Relaxed point defects in GaCoNb4 (Cmmm)

Each is one defect in a periodic cell, named by the atoms that it adds and removes. Nearby atoms may have rearranged, and its site needn't be the most stable one. Unless it was free, the lattice is the bulk crystal's, which may come from another functional.

One Nb vacancy (Co10Ga10Nb39, net moment 0.5 μB), relaxed in r2SCAN:
59
Lattice="0 0 -10.1719 -6.8697 6.9322 5.0859 6.8697 6.9322 -5.0859" pbc="T T T"
Nb 4.417 6.932 -11.437
Co 1.262 2.256 -10.163
Nb 2.857 4.565 -10.175
Nb 1.412 6.932 -10.172
Nb 2.857 9.299 -10.175
Co 1.262 11.609 -10.163
Nb -0.023 4.41 -8.919
Nb 4.416 6.932 -8.901
Nb -0.023 9.455 -8.919
Nb 2.262 2.774 -7.671
Nb 2.262 11.09 -7.671
Nb -0.038 1.476 -7.585
Nb -2.292 2.827 -7.627
Ga -2.215 5.632 -7.609
Ga 2.191 5.6 -7.624
Co 0 6.932 -7.639
Ga -2.215 8.232 -7.609
Ga 2.191 8.264 -7.624
Nb -2.292 11.037 -7.627
Nb -0.038 12.389 -7.585
Nb -0.01 4.388 -6.335
Nb 4.397 6.932 -6.344
Nb -0.01 9.476 -6.335
Nb -4.383 6.932 -6.146
Co -1.272 2.244 -5.07
Co 1.266 2.227 -5.099
Nb -2.844 4.615 -5.065
Nb 2.844 4.554 -5.093
Nb -1.358 6.932 -5.094
Nb 1.406 6.932 -5.082
Nb -2.844 9.249 -5.065
Nb 2.844 9.31 -5.093
Co -1.272 11.621 -5.07
Co 1.266 11.637 -5.099
Ga -6.842 6.932 -5.041
Nb 0.009 4.383 -3.82
Nb 4.42 6.932 -3.834
Nb 0.009 9.481 -3.82
Co 0.016 6.932 -2.55
Nb 0.017 1.431 -2.536
Nb -2.292 2.812 -2.526
Nb 2.279 2.752 -2.53
Ga -2.178 5.618 -2.534
Ga 2.206 5.601 -2.543
Ga -2.178 8.247 -2.534
Ga 2.206 8.264 -2.543
Nb -2.292 11.052 -2.526
Nb 2.279 11.113 -2.53
Nb 0.017 12.433 -2.536
Nb -4.472 6.932 -1.511
Nb 0.003 4.398 -1.253
Nb 0.003 9.467 -1.253
Co -1.269 2.242 0.009
Nb -2.869 4.626 -0.004
Ga -6.846 6.932 -0.005
Nb -1.434 6.932 -0.007
Nb -2.869 9.238 -0.004
Co -1.269 11.622 0.009
Nb -4.405 6.932 1.243

One Co vacancy (Co9Ga10Nb40, net moment 1.6 μB), relaxed in r2SCAN:
59
Lattice="0 0 -10.1719 -6.8697 6.9322 5.0859 6.8697 6.9322 -5.0859" pbc="T T T"
Nb 4.386 6.932 -11.436
Ga 0 0 -10.164
Co 1.269 2.233 -10.171
Nb 2.835 4.587 -10.18
Nb 2.835 9.277 -10.18
Co 1.269 11.631 -10.171
Nb 1.411 6.932 -10.111
Nb 0 4.382 -8.922
Nb 4.396 6.932 -8.914
Nb 0 9.483 -8.922
Nb 0 1.445 -7.626
Nb -2.286 2.804 -7.627
Nb 2.286 2.804 -7.627
Ga -2.187 5.611 -7.626
Ga 2.187 5.611 -7.626
Co 0 6.932 -7.636
Ga -2.187 8.253 -7.626
Ga 2.187 8.253 -7.626
Nb -2.286 11.061 -7.627
Nb 2.286 11.061 -7.627
Nb 0 12.419 -7.626
Nb 0 4.385 -6.333
Nb -4.4 6.932 -6.343
Nb 4.4 6.932 -6.343
Nb 0 9.479 -6.333
Ga 0 0 -5.089
Co -1.269 2.233 -5.083
Co 1.269 2.233 -5.083
Nb -2.838 4.586 -5.075
Nb 2.838 4.586 -5.075
Nb -1.411 6.932 -5.14
Nb 1.411 6.932 -5.14
Nb -2.838 9.279 -5.075
Nb 2.838 9.279 -5.075
Co -1.269 11.631 -5.083
Co 1.269 11.631 -5.083
Nb 0 4.33 -3.833
Nb -4.385 6.932 -3.819
Nb 4.385 6.932 -3.819
Nb 0 9.534 -3.833
Nb 0 1.448 -2.54
Nb -2.3 2.795 -2.544
Nb 2.3 2.795 -2.544
Ga -2.16 5.622 -2.541
Ga 2.16 5.622 -2.541
Ga -2.16 8.242 -2.541
Ga 2.16 8.242 -2.541
Nb -2.3 11.07 -2.544
Nb 2.3 11.07 -2.544
Nb 0 12.416 -2.54
Nb 0 4.325 -1.251
Nb -4.386 6.932 -1.265
Nb 0 9.54 -1.251
Co -1.269 2.233 0.001
Nb -2.835 4.587 -0.009
Nb -2.835 9.277 -0.009
Co -1.269 11.631 0.001
Nb -1.411 6.932 0.06
Nb -4.396 6.932 1.258

One Ga vacancy (Co10Ga9Nb40, net moment 1.3 μB), relaxed in r2SCAN:
59
Lattice="0 0 -10.1719 -6.8697 6.9322 5.0859 6.8697 6.9322 -5.0859" pbc="T T T"
Nb 6.642 6.933 -15.052
Nb 4.497 6.933 -11.698
Nb 2.868 4.611 -10.185
Nb 1.434 6.933 -10.188
Nb 2.868 9.254 -10.185
Co 1.268 2.242 -10.143
Ga 6.847 6.933 -10.111
Co 1.268 11.623 -10.143
Nb 4.375 6.933 -8.965
Nb 0.018 4.384 -8.924
Nb 0.018 9.481 -8.924
Nb -2.252 2.768 -7.689
Co -0.008 6.933 -7.66
Nb -2.252 11.098 -7.689
Nb 2.303 2.827 -7.638
Ga -2.193 5.599 -7.621
Ga 2.19 5.623 -7.632
Ga 2.19 8.243 -7.632
Ga -2.193 8.266 -7.621
Nb 2.303 11.038 -7.638
Nb 0.065 1.496 -7.444
Nb 0.065 12.369 -7.444
Nb 0.006 4.395 -6.333
Nb -4.43 6.933 -6.317
Nb 4.323 6.933 -6.252
Nb 0.006 9.47 -6.333
Co -1.278 2.232 -5.075
Nb -2.825 4.558 -5.091
Nb 2.838 4.61 -5.073
Nb -1.402 6.933 -5.072
Nb 1.347 6.933 -5.119
Nb -2.825 9.307 -5.091
Nb 2.838 9.255 -5.073
Co -1.278 11.633 -5.075
Co 1.274 2.247 -5.037
Co 1.274 11.618 -5.037
Nb -0.01 4.388 -3.812
Nb -4.425 6.933 -3.835
Nb -0.01 9.477 -3.812
Nb -0.015 1.428 -2.522
Nb -2.291 2.764 -2.52
Nb 2.294 2.817 -2.519
Ga -2.204 5.605 -2.532
Ga 2.181 5.62 -2.538
Co -0.014 6.933 -2.543
Ga 2.181 8.245 -2.538
Ga -2.204 8.26 -2.532
Nb 2.294 11.048 -2.519
Nb -2.291 11.101 -2.52
Nb -0.015 12.437 -2.522
Nb 0.002 4.392 -1.247
Nb -4.418 6.933 -1.243
Nb 0.002 9.473 -1.247
Co -1.317 2.293 0.015
Nb -2.875 4.578 0
Nb -1.411 6.933 0.012
Nb -2.875 9.287 0
Co -1.317 11.572 0.015
Nb -4.411 6.933 1.298
